Relaxed structures from a DFT study of these cases:
- trichloro(cyclopentadienyl)hafnium adsorbed on a full inhibitor layer of acetic acid (bound by AcOH → C2H3O2* + ½ H2; 7.4 per nm²) on bare W(110)
- the reaction HfCpCl3 → Hf(C5H5)Cl2* + Cl* (HfCpCl3 = trichloro(cyclopentadienyl)hafnium) at a full inhibitor layer of acetic acid (bound by AcOH → C2H3O2* + ½ H2; 7.4 per nm²) on bare W(110)
- the reaction [C2H3O2]* + HfCpCl3 → Cl* + [C2H3O2]Hf(C5H5)Cl2* (HfCpCl3 = trichloro(cyclopentadienyl)hafnium) at a full inhibitor layer of acetic acid (bound by AcOH → C2H3O2* + ½ H2; 7.4 per nm²) on bare W(110)
- the reaction HfCpCl3 → C5H4Cl3Hf* + H* (by C-H scission; HfCpCl3 = trichloro(cyclopentadienyl)hafnium) at a full inhibitor layer of acetic acid (bound by AcOH → C2H3O2* + ½ H2; 7.4 per nm²) on bare W(110)
- trichloro(cyclopentadienyl)hafnium adsorbed on a full inhibitor layer of acetic acid (bound by AcOH → C2H3O2* + ½ H2; 7.4 per nm²), less one molecule per cell, on bare W(110)
- the reaction [C2H3O2]* + HfCpCl3 → Cl* + [C2H3O2]Hf(C5H5)Cl2* (HfCpCl3 = trichloro(cyclopentadienyl)hafnium) at a full inhibitor layer of acetic acid (bound by AcOH → C2H3O2* + ½ H2; 7.4 per nm²), less one molecule per cell, on bare W(110)
- the reaction HfCpCl3 → Hf(C5H5)Cl2* + Cl* (HfCpCl3 = trichloro(cyclopentadienyl)hafnium) at a full inhibitor layer of acetic acid (bound by AcOH → C2H3O2* + ½ H2; 7.4 per nm²), less one molecule per cell, on bare W(110)
- the reaction HfCpCl3 → C5H4Cl3Hf* + H* (by C-H scission; HfCpCl3 = trichloro(cyclopentadienyl)hafnium) at a full inhibitor layer of acetic acid (bound by AcOH → C2H3O2* + ½ H2; 7.4 per nm²), less one molecule per cell, on bare W(110)

They can include metastable forms and reference structures, such as a clean host or a free molecule. Learned potentials proposed many of the starting structures, and made any amorphous part.

A slab (C25Cl3H35HfO20W84, net moment 1 μB), relaxed in r2SCAN+rVV10 with the first 42 atoms held:
168
Lattice="12.9382 0 0 -5.9863 11.47 0 0 0 30" pbc="T T F"
W 3.862 0.273 6
W 11.586 0.819 6
W 6.373 1.365 6
W 1.159 1.912 6
W 8.883 2.458 6
W 3.669 3.004 6
W -1.545 3.55 6
W 6.179 4.096 6
W 0.965 4.643 6
W 8.69 5.189 6
W 3.476 5.735 6
W -1.738 6.281 6
W 5.986 6.827 6
W 0.772 7.374 6
W 8.497 7.92 6
W 3.283 8.466 6
W -1.931 9.012 6
W 5.793 9.558 6
W 0.579 10.104 6
W -4.635 10.651 6
W 3.09 11.197 6
W 0 0 8.235
W 7.724 0.546 8.235
W 2.51 1.092 8.235
W 10.235 1.639 8.235
W 5.021 2.185 8.235
W -0.193 2.731 8.235
W 7.531 3.277 8.235
W 2.317 3.823 8.235
W 10.042 4.37 8.235
W 4.828 4.916 8.235
W -0.386 5.462 8.235
W 7.338 6.008 8.235
W 2.124 6.554 8.235
W -3.09 7.101 8.235
W 4.635 7.647 8.235
W -0.579 8.193 8.235
W 7.145 8.739 8.235
W 1.931 9.285 8.235
W -3.283 9.832 8.235
W 4.441 10.378 8.235
W -0.772 10.924 8.235
W -1.931 9.01 10.449
W 3.092 11.195 10.448
W 3.858 0.276 10.467
W 11.588 0.818 10.467
W 6.376 1.362 10.475
W 1.166 1.928 10.471
W 8.888 2.452 10.463
W 3.667 3.003 10.461
W -1.551 3.557 10.46
W 6.182 4.088 10.459
W 0.969 4.639 10.458
W 8.684 5.196 10.459
W 3.472 5.723 10.465
W -1.735 6.28 10.461
W 5.982 6.832 10.463
W 0.77 7.366 10.479
W 8.495 7.923 10.456
W 3.279 8.466 10.465
W 5.795 9.565 10.477
W 0.579 10.106 10.461
W -4.63 10.654 10.468
W -0.187 2.767 12.648
W 4.835 4.912 12.647
W -0.004 0.049 12.656
W 7.738 0.525 12.685
W 2.573 1.086 12.683
W 10.19 1.625 12.669
W 5.038 2.177 12.678
W 7.516 3.289 12.654
W 10.032 4.366 12.66
W -0.415 5.458 12.682
W 7.345 6.025 12.658
W 2.1 6.543 12.669
W -3.119 7.115 12.657
W 4.647 7.62 12.651
W -0.598 8.182 12.672
W 7.097 8.802 12.682
W 1.961 9.273 12.656
W -3.294 9.821 12.669
W 4.478 10.357 12.701
W -0.742 10.894 12.654
W 2.329 3.82 12.758
O 0.024 0.366 14.74
O 10.093 1.883 14.75
O 5.264 2.342 14.745
O -0.255 2.569 14.7
O 7.306 3.227 14.726
O 9.958 4.112 14.728
O 4.991 5.148 14.696
O -0.518 5.682 14.734
O 7.532 6.235 14.748
O -3.327 7.019 14.725
O 1.959 9.06 14.723
O -3.244 10.016 14.725
O -0.527 10.938 14.726
O 7.51 0.34 14.755
O 2.696 0.774 14.76
O 2.08 6.838 14.752
O 4.685 7.347 14.757
O -0.686 7.905 14.753
O 6.8 9.059 14.762
O 4.815 10.143 14.761
Cl 2.373 3.809 15.106
C -0.095 1.484 15.322
C 6.262 2.846 15.335
C 9.974 3 15.335
C 4.846 6.23 15.329
C 8.553 6.696 15.337
C -0.701 6.779 15.336
C 2.054 7.959 15.336
C 5.821 9.628 15.339
C -3.196 11.123 15.336
C 0.521 11.303 15.337
C -0.059 1.535 16.811
C 6.235 2.993 16.822
C 9.853 3.033 16.824
C 4.865 6.14 16.821
C -0.958 6.711 16.807
C 8.503 6.897 16.819
C 2.137 8.01 16.828
C 5.862 9.699 16.834
C -3.005 11.066 16.819
C 0.55 11.116 16.82
H -1.78 6.017 16.982
H 0.193 10.113 17.05
H -2.199 10.367 17.038
H 0.038 2.571 17.136
H 9.01 3.664 17.101
H 6.589 3.987 17.087
H 4.214 5.322 17.134
H 5.878 5.902 17.146
H 7.529 7.292 17.098
H -3.656 7.588 17.129
H 2.913 8.722 17.116
H 3.215 0.582 17.215
H 0.774 0.951 17.195
H 11.962 1.112 17.222
H 9.718 2.031 17.227
H 5.227 2.842 17.204
H 2.349 7.029 17.237
H -1.207 7.69 17.21
H 1.194 8.374 17.235
H 6.827 10.092 17.153
H 5.058 10.327 17.211
H 1.557 11.259 17.208
H 5.85 0.346 17.296
H 6.921 2.276 17.276
H 10.753 3.482 17.252
H 8.649 5.944 17.334
H -0.086 6.306 17.32
H 4.552 7.066 17.287
H 5.765 8.697 17.25
H -3.909 10.679 17.296
H 1.546 4.802 17.381
H 2.612 2.538 18.234
C 1.831 4.606 18.407
C 2.442 3.406 18.854
C 1.759 5.487 19.521
H 1.336 6.481 19.52
Hf 0.238 3.663 19.983
Cl -1.672 5.015 20.072
C 2.711 3.524 20.23
Cl -0.136 1.378 20.366
C 2.269 4.804 20.661
H 3.121 2.752 20.864
H 2.365 5.207 21.658

A slab (C25Cl3H35HfO20W84), relaxed in r2SCAN+rVV10 with the first 42 atoms held:
168
Lattice="12.9382 0 0 -5.9863 11.47 0 0 0 30" pbc="T T F"
W 3.862 0.273 6
W 11.586 0.819 6
W 6.373 1.365 6
W 1.159 1.912 6
W 8.883 2.458 6
W 3.669 3.004 6
W -1.545 3.55 6
W 6.179 4.096 6
W 0.965 4.643 6
W 8.69 5.189 6
W 3.476 5.735 6
W -1.738 6.281 6
W 5.986 6.827 6
W 0.772 7.374 6
W 8.497 7.92 6
W 3.283 8.466 6
W -1.931 9.012 6
W 5.793 9.558 6
W 0.579 10.104 6
W -4.635 10.651 6
W 3.09 11.197 6
W 0 0 8.235
W 7.724 0.546 8.235
W 2.51 1.092 8.235
W 10.235 1.639 8.235
W 5.021 2.185 8.235
W -0.193 2.731 8.235
W 7.531 3.277 8.235
W 2.317 3.823 8.235
W 10.042 4.37 8.235
W 4.828 4.916 8.235
W -0.386 5.462 8.235
W 7.338 6.008 8.235
W 2.124 6.554 8.235
W -3.09 7.101 8.235
W 4.635 7.647 8.235
W -0.579 8.193 8.235
W 7.145 8.739 8.235
W 1.931 9.285 8.235
W -3.283 9.832 8.235
W 4.441 10.378 8.235
W -0.772 10.924 8.235
W 5.971 6.807 10.443
W -4.617 10.675 10.447
W 3.868 0.273 10.48
W 11.588 0.822 10.46
W 6.375 1.355 10.503
W 1.163 1.923 10.466
W 8.89 2.455 10.472
W 3.676 2.998 10.465
W -1.551 3.55 10.463
W 6.181 4.083 10.47
W 0.969 4.641 10.466
W 8.682 5.188 10.457
W 3.476 5.732 10.465
W -1.737 6.285 10.462
W 0.771 7.374 10.482
W 8.494 7.919 10.452
W 3.273 8.466 10.462
W -1.921 9.018 10.46
W 5.791 9.561 10.451
W 0.576 10.11 10.473
W 3.079 11.198 10.469
W 7.143 8.734 12.508
W 12.93 0.012 12.637
W 4.461 10.362 12.649
W 7.758 0.52 12.717
W 2.527 1.08 12.686
W 10.247 1.65 12.677
W 5.017 2.178 12.712
W -0.17 2.723 12.677
W 7.524 3.293 12.668
W 2.323 3.832 12.683
W 10.035 4.369 12.658
W 4.808 4.939 12.674
W -0.409 5.46 12.657
W 7.334 6.011 12.652
W 2.11 6.558 12.674
W -3.125 7.11 12.655
W 4.664 7.639 12.651
W -0.595 8.185 12.688
W 1.958 9.279 12.684
W -3.319 9.83 12.66
W -0.759 10.901 12.754
O 2.382 0.76 14.735
O 7.317 3.278 14.728
O 2.129 3.703 14.747
O 10.021 4.168 14.734
O -0.479 5.622 14.74
O -3.343 7.005 14.739
O 4.742 7.468 14.748
O -0.698 7.835 14.747
O 1.983 9.043 14.748
O -3.577 9.992 14.724
O 4.768 10.234 14.693
O 6.803 11.115 14.718
O 10.348 1.965 14.751
O 5.235 2.481 14.787
O 0.07 2.844 14.762
O 4.827 5.241 14.753
O 7.49 6.278 14.751
O 2.087 6.814 14.773
O 7.79 0.554 14.954
Cl -0.799 10.794 15.095
C 6.234 3.019 15.337
C 10.231 3.079 15.341
C 4.766 6.354 15.349
C -0.698 6.717 15.335
C 8.535 6.682 15.343
C 5.854 10.494 15.279
C -3.65 11.105 15.321
C 1.109 3.264 15.352
C 2.004 7.937 15.357
C 7.996 0.365 16.142
H 10.098 0.435 16.186
H 3.402 10.338 16.512
H 6.953 9.339 16.661
C 6.072 9.983 16.671
C 3.31 11.402 16.71
C 10.328 3.14 16.832
C 1.154 3.259 16.847
C 6.177 3.453 16.764
H 6.664 4.423 16.83
C 4.686 6.354 16.845
C -1.01 6.664 16.797
C 8.49 6.803 16.837
C 1.889 8.002 16.846
C -3.782 11.12 16.804
H -1.924 6.085 16.915
H 5.215 9.412 17.012
H 1.395 0.314 17.105
O 7.039 0.518 17.068
H 5.149 3.516 17.11
H -1.949 3.959 17.113
H 0.992 8.571 17.093
H 3.13 0.048 17.203
H 2.104 2.834 17.176
H 1.111 4.292 17.203
H 3.896 5.67 17.161
H 7.487 7.078 17.158
H 4.486 7.352 17.22
H -3.727 7.542 17.179
H -1.16 7.666 17.194
H -3.938 10.118 17.197
H 10.7 2.211 17.254
H 0.321 2.699 17.266
H 9.339 3.346 17.25
H 8.735 5.838 17.29
H 5.619 5.998 17.276
H -0.221 6.152 17.347
H 1.852 7.015 17.296
H 2.731 8.552 17.266
H 6.745 2.768 17.391
H 6.272 10.803 17.362
H 4.412 1.455 17.744
H 9.365 0.119 17.784
C 4.647 1.137 18.749
H -1.646 10.4 18.653
Hf 6.977 0.459 19.045
C -1.356 11.271 19.223
H 5.325 3.021 19.723
C 5.148 1.957 19.785
Cl 8.495 2.105 19.775
Cl 1.964 9.911 19.764
C -0.883 11.275 20.561
C 5.426 1.134 20.906
H -0.754 10.406 21.187
H 5.848 1.465 21.843

A slab (C25Cl3H35HfO20W84), relaxed in r2SCAN+rVV10 with the first 42 atoms held:
168
Lattice="12.9382 0 0 -5.9863 11.47 0 0 0 30" pbc="T T F"
W 3.862 0.273 6
W 11.586 0.819 6
W 6.373 1.365 6
W 1.159 1.912 6
W 8.883 2.458 6
W 3.669 3.004 6
W -1.545 3.55 6
W 6.179 4.096 6
W 0.965 4.643 6
W 8.69 5.189 6
W 3.476 5.735 6
W -1.738 6.281 6
W 5.986 6.827 6
W 0.772 7.374 6
W 8.497 7.92 6
W 3.283 8.466 6
W -1.931 9.012 6
W 5.793 9.558 6
W 0.579 10.104 6
W -4.635 10.651 6
W 3.09 11.197 6
W 0 0 8.235
W 7.724 0.546 8.235
W 2.51 1.092 8.235
W 10.235 1.639 8.235
W 5.021 2.185 8.235
W -0.193 2.731 8.235
W 7.531 3.277 8.235
W 2.317 3.823 8.235
W 10.042 4.37 8.235
W 4.828 4.916 8.235
W -0.386 5.462 8.235
W 7.338 6.008 8.235
W 2.124 6.554 8.235
W -3.09 7.101 8.235
W 4.635 7.647 8.235
W -0.579 8.193 8.235
W 7.145 8.739 8.235
W 1.931 9.285 8.235
W -3.283 9.832 8.235
W 4.441 10.378 8.235
W -0.772 10.924 8.235
W 5.974 6.816 10.449
W 3.861 0.267 10.473
W 11.59 0.815 10.475
W 6.384 1.372 10.477
W 1.157 1.916 10.471
W 8.891 2.463 10.464
W 3.67 3.004 10.455
W -1.554 3.545 10.47
W 6.183 4.092 10.465
W 0.965 4.636 10.464
W 8.684 5.191 10.465
W 3.477 5.735 10.465
W -1.736 6.284 10.467
W 0.768 7.368 10.48
W 8.496 7.925 10.462
W 3.276 8.468 10.471
W -1.933 9.009 10.454
W 5.798 9.566 10.465
W 0.568 10.1 10.466
W -4.617 10.669 10.458
W 3.091 11.197 10.466
W 7.158 8.754 12.537
W 7.733 0.549 12.627
W -0.742 10.889 12.624
W 12.937 -0.001 12.685
W 2.529 1.08 12.678
W 10.202 1.639 12.69
W 4.994 2.221 12.663
W -0.181 2.72 12.676
W 7.505 3.289 12.685
W 2.308 3.834 12.68
W 10.027 4.358 12.674
W 4.811 4.945 12.673
W -0.422 5.465 12.666
W 7.347 6.01 12.659
W 2.113 6.532 12.665
W -3.107 7.118 12.663
W 4.685 7.661 12.66
W -0.587 8.195 12.697
W 1.975 9.248 12.676
W -3.268 9.836 12.701
W 4.454 10.371 12.698
O 5.133 2.489 14.723
O 2.096 3.713 14.744
O 4.888 5.239 14.735
O -0.482 5.675 14.734
O -3.3 7.011 14.745
O 2.072 8.95 14.729
O 2.505 0.84 14.762
O 10.242 1.903 14.761
O 0.034 2.862 14.755
O 7.256 3.167 14.762
O 9.975 4.118 14.763
O 7.532 6.293 14.753
O 2.141 6.727 14.76
O 4.796 7.468 14.765
O -0.649 7.897 14.773
O -3.225 10.093 14.787
O 4.639 10.527 14.762
O 6.737 11.277 14.778
Cl 0.515 11.37 14.759
C 6.169 2.861 15.342
C 1.07 3.289 15.347
C 4.891 6.345 15.347
C 8.57 6.712 15.348
C -0.654 6.767 15.348
C 2.13 7.853 15.342
C 10.09 3.01 15.361
C 5.667 10.938 15.371
C -3.351 11.209 15.372
C 6.136 2.893 16.834
C 1.068 3.288 16.843
C 5.018 6.296 16.837
C -0.887 6.694 16.822
C 8.497 6.916 16.83
C 2.187 7.922 16.834
C 10.035 2.974 16.855
C 5.627 10.987 16.864
C -3.353 11.226 16.869
H -1.693 5.982 17.007
H 5.933 5.764 17.092
H 7.626 7.53 17.064
H 3.06 8.51 17.122
H 12.296 0.277 17.239
H 3.066 0.688 17.229
H 6.437 1.908 17.2
H 0.87 2.276 17.203
H 9.236 2.297 17.166
H 10.976 2.574 17.24
H 5.125 3.096 17.184
H 2.025 3.636 17.226
H 6.84 3.63 17.219
H 0.263 3.932 17.202
H 4.184 5.723 17.247
H -3.543 7.403 17.198
H -1.15 7.668 17.227
H 1.298 8.443 17.196
H -4.387 11.164 17.218
H 4.614 11.187 17.206
H 9.861 3.966 17.265
H 8.365 5.955 17.334
H 0.002 6.319 17.33
H 2.237 6.932 17.28
H 5.034 7.295 17.268
H 5.921 10.018 17.276
H -2.812 10.365 17.26
H -0.339 10.381 17.374
H 2.306 10.652 17.664
C 0.155 10.964 18.139
C 1.553 11.112 18.285
C 5.511 0.254 19.159
H 4.447 0.326 19.326
O 4.268 9.353 19.305
C 7.777 0.484 19.4
H 8.749 0.753 19.788
H 3.362 6.399 19.786
C 3.578 8.519 19.836
C 6.521 0.875 19.929
H 5.053 6.974 19.896
Cl -1.08 8.448 20.024
C 4.031 7.143 20.222
O 2.294 8.744 20.156
Hf 0.739 9.908 20.304
H 6.366 1.499 20.795
H 3.96 7.035 21.306
Cl 0.747 10.448 22.584

A slab (C20H30O20W84), relaxed in r2SCAN+rVV10 with the first 42 atoms held:
154
Lattice="12.9382 0 0 -5.9863 11.47 0 0 0 25" pbc="T T F"
W 3.862 0.273 6
W 11.586 0.819 6
W 6.373 1.365 6
W 1.159 1.912 6
W 8.883 2.458 6
W 3.669 3.004 6
W -1.545 3.55 6
W 6.179 4.096 6
W 0.965 4.643 6
W 8.69 5.189 6
W 3.476 5.735 6
W -1.738 6.281 6
W 5.986 6.827 6
W 0.772 7.374 6
W 8.497 7.92 6
W 3.283 8.466 6
W -1.931 9.012 6
W 5.793 9.558 6
W 0.579 10.104 6
W -4.635 10.651 6
W 3.09 11.197 6
W 0 0 8.235
W 7.724 0.546 8.235
W 2.51 1.092 8.235
W 10.235 1.639 8.235
W 5.021 2.185 8.235
W -0.193 2.731 8.235
W 7.531 3.277 8.235
W 2.317 3.823 8.235
W 10.042 4.37 8.235
W 4.828 4.916 8.235
W -0.386 5.462 8.235
W 7.338 6.008 8.235
W 2.124 6.554 8.235
W -3.09 7.101 8.235
W 4.635 7.647 8.235
W -0.579 8.193 8.235
W 7.145 8.739 8.235
W 1.931 9.285 8.235
W -3.283 9.832 8.235
W 4.441 10.378 8.235
W -0.772 10.924 8.235
W -1.94 8.999 10.444
W 0.562 10.095 10.449
W 3.861 0.267 10.471
W 11.593 0.817 10.472
W 6.387 1.378 10.459
W 1.163 1.916 10.477
W 8.9 2.477 10.453
W 3.675 3.001 10.461
W -1.546 3.548 10.468
W 6.181 4.089 10.47
W 0.971 4.64 10.472
W 8.683 5.191 10.464
W 3.476 5.737 10.473
W -1.733 6.285 10.47
W 5.967 6.812 10.455
W 0.773 7.372 10.494
W 8.49 7.923 10.465
W 3.268 8.469 10.477
W 5.791 9.563 10.471
W -4.62 10.667 10.457
W 3.087 11.195 10.46
W 7.146 8.749 12.542
W 7.735 0.531 12.553
W -0.751 10.905 12.561
W 12.93 0 12.688
W 2.534 1.068 12.698
W 10.217 1.653 12.677
W 5.028 2.165 12.697
W -0.172 2.726 12.682
W 7.518 3.274 12.685
W 2.327 3.839 12.69
W 10.038 4.357 12.674
W 4.817 4.923 12.681
W -0.413 5.468 12.674
W 7.349 6 12.667
W 2.112 6.558 12.699
W -3.114 7.116 12.672
W 4.674 7.647 12.682
W -0.595 8.213 12.701
W 1.935 9.308 12.718
W -3.283 9.828 12.698
W 4.441 10.373 12.708
O 10.244 1.908 14.743
O 2.111 3.71 14.743
O 9.996 4.119 14.743
O 4.905 5.179 14.714
O -0.459 5.696 14.734
O 7.545 6.225 14.727
O -3.306 6.972 14.734
O 2.006 9.071 14.744
O 4.635 10.54 14.738
O 6.725 11.285 14.736
O 2.45 0.806 14.77
O 5.219 2.299 14.76
O 0.049 2.87 14.75
O 7.303 3.079 14.763
O 2.153 6.855 14.781
O 4.807 7.4 14.754
O -0.667 7.91 14.757
O -3.273 10.071 14.753
C 6.252 2.703 15.37
C 10.113 3.013 15.352
C 1.085 3.289 15.353
C 4.907 6.282 15.351
C 8.586 6.607 15.354
C -0.631 6.791 15.351
C 2.15 7.981 15.379
C 5.651 10.983 15.361
C -3.455 11.164 15.378
C 10.116 3.003 16.842
C 1.086 3.31 16.844
C 5.024 6.217 16.829
C -0.784 6.74 16.833
C 8.542 6.67 16.832
C 5.617 11.104 16.825
C 6.253 2.665 16.861
C 2.331 8.073 16.851
C -3.546 11.102 16.862
H 12.155 0.519 17.14
H 5.911 5.634 17.074
H -1.446 5.914 17.091
H 3.297 8.536 17.083
H 6.489 1.647 17.185
H 9.545 2.152 17.213
H 0.667 2.382 17.233
H 5.264 2.917 17.239
H 11.146 2.879 17.187
H 2.095 3.458 17.22
H 9.72 3.937 17.234
H 0.452 4.133 17.184
H 4.165 5.665 17.22
H 8.137 5.74 17.233
H -3.412 6.864 17.243
H 7.869 7.48 17.163
H -1.174 7.68 17.214
H -4.369 10.445 17.163
H 4.596 11.109 17.195
H 2.308 0.623 17.287
H 7.004 3.339 17.265
H 0.185 6.545 17.295
H 2.305 7.096 17.324
H 5.076 7.2 17.298
H 1.561 8.722 17.272
H 6.127 10.219 17.257
H -2.631 10.654 17.255
O 7.049 8.888 18.296
O 4.866 8.676 18.768
C 6.074 8.727 19.094
C 6.407 8.562 20.575
H 6.29 7.509 20.844
H 7.428 8.867 20.797
H 5.7 9.125 21.185

A slab (C25Cl3H35HfO20W84), relaxed in r2SCAN+rVV10 with the first 42 atoms held:
168
Lattice="12.9382 0 0 -5.9863 11.47 0 0 0 30" pbc="T T F"
W 3.862 0.273 6
W 11.586 0.819 6
W 6.373 1.365 6
W 1.159 1.912 6
W 8.883 2.458 6
W 3.669 3.004 6
W -1.545 3.55 6
W 6.179 4.096 6
W 0.965 4.643 6
W 8.69 5.189 6
W 3.476 5.735 6
W -1.738 6.281 6
W 5.986 6.827 6
W 0.772 7.374 6
W 8.497 7.92 6
W 3.283 8.466 6
W -1.931 9.012 6
W 5.793 9.558 6
W 0.579 10.104 6
W -4.635 10.651 6
W 3.09 11.197 6
W 0 0 8.235
W 7.724 0.546 8.235
W 2.51 1.092 8.235
W 10.235 1.639 8.235
W 5.021 2.185 8.235
W -0.193 2.731 8.235
W 7.531 3.277 8.235
W 2.317 3.823 8.235
W 10.042 4.37 8.235
W 4.828 4.916 8.235
W -0.386 5.462 8.235
W 7.338 6.008 8.235
W 2.124 6.554 8.235
W -3.09 7.101 8.235
W 4.635 7.647 8.235
W -0.579 8.193 8.235
W 7.145 8.739 8.235
W 1.931 9.285 8.235
W -3.283 9.832 8.235
W 4.441 10.378 8.235
W -0.772 10.924 8.235
W 3.859 0.272 10.468
W 11.591 0.817 10.47
W 6.376 1.363 10.484
W 1.156 1.919 10.471
W 8.888 2.456 10.466
W 3.67 3.004 10.458
W -1.554 3.549 10.467
W 6.179 4.088 10.466
W 0.965 4.639 10.469
W 8.683 5.19 10.462
W 3.477 5.735 10.467
W -1.736 6.284 10.465
W 5.974 6.812 10.451
W 0.771 7.369 10.479
W 8.495 7.923 10.457
W 3.279 8.465 10.464
W -1.928 9.014 10.453
W 5.798 9.561 10.464
W 0.578 10.108 10.465
W -4.62 10.671 10.455
W 3.094 11.194 10.458
W 7.154 8.748 12.537
W 7.736 0.533 12.688
W 2.528 1.079 12.677
W 10.219 1.645 12.676
W 5.013 2.198 12.685
W -0.179 2.724 12.679
W 7.512 3.293 12.669
W 2.316 3.838 12.688
W 10.035 4.359 12.673
W 4.812 4.935 12.673
W -0.416 5.468 12.67
W 7.347 6.013 12.659
W 2.115 6.549 12.674
W -3.11 7.114 12.656
W 4.677 7.652 12.664
W -0.592 8.192 12.681
W 1.957 9.268 12.666
W -3.293 9.83 12.686
W 4.45 10.367 12.684
W -0.756 10.901 12.663
W 6.942 11.468 12.683
O 7.303 3.226 14.738
O 4.883 5.218 14.741
O -0.472 5.688 14.745
O -3.294 7.007 14.737
O 1.969 9.031 14.737
O -0.557 10.967 14.725
O 7.496 0.335 14.772
O 2.516 0.824 14.751
O 10.242 1.892 14.752
O 5.237 2.386 14.762
O 0.045 2.85 14.759
O 2.107 3.703 14.751
O 9.994 4.11 14.756
O 7.535 6.293 14.765
O 2.142 6.808 14.767
O 4.793 7.449 14.768
O -0.663 7.91 14.76
O -3.289 10.07 14.764
O 4.626 10.495 14.753
O 6.725 11.251 14.779
C 6.253 2.861 15.347
C 4.884 6.327 15.348
C 8.581 6.708 15.347
C -0.652 6.787 15.345
C 2.107 7.934 15.349
C 0.495 11.308 15.344
C 10.103 2.998 15.351
C 1.088 3.258 15.353
C 5.66 10.883 15.364
C -3.354 11.187 15.357
C 6.252 2.989 16.835
C 10.067 2.998 16.847
C 1.11 3.227 16.848
C 5.031 6.279 16.836
C -0.864 6.731 16.826
C 8.546 6.894 16.834
C 2.254 7.998 16.837
C 0.497 11.09 16.823
C 5.646 10.858 16.861
C -3.317 11.2 16.852
H -1.662 6.016 17.033
H 0.128 10.083 17.016
H 6.703 3.943 17.109
H 5.999 5.831 17.05
H 7.593 7.328 17.132
H 3.104 8.642 17.066
H 3.086 0.67 17.211
H 9.987 1.984 17.233
H 0.614 2.328 17.212
H 5.243 2.92 17.234
H 2.135 3.27 17.212
H 10.98 3.463 17.227
H 9.213 3.589 17.182
H 0.562 4.094 17.227
H -3.577 7.538 17.154
H -1.129 7.711 17.217
H 6.198 9.979 17.208
H -2.735 10.356 17.218
H 4.623 10.801 17.226
H -4.339 11.11 17.23
H 1.493 11.22 17.242
H 5.788 0.309 17.305
H 12.129 0.274 17.257
H 6.874 2.207 17.272
H 4.266 5.63 17.267
H 8.646 5.923 17.328
H 0.039 6.372 17.321
H 2.403 7.011 17.26
H 4.984 7.272 17.275
H 1.373 8.456 17.284
H 6.698 5.559 19.094
H 9.031 4.289 19.534
Cl 7.731 1.455 19.965
Cl 4.455 3.24 20.065
C 7.131 5.33 20.056
C 8.357 4.666 20.288
Hf 6.562 3.15 21.089
C 6.54 5.613 21.314
H 5.585 6.091 21.468
C 8.522 4.53 21.688
H 9.345 4.037 22.185
C 7.404 5.126 22.321
Cl 6.142 2.233 23.197
H 7.226 5.166 23.384
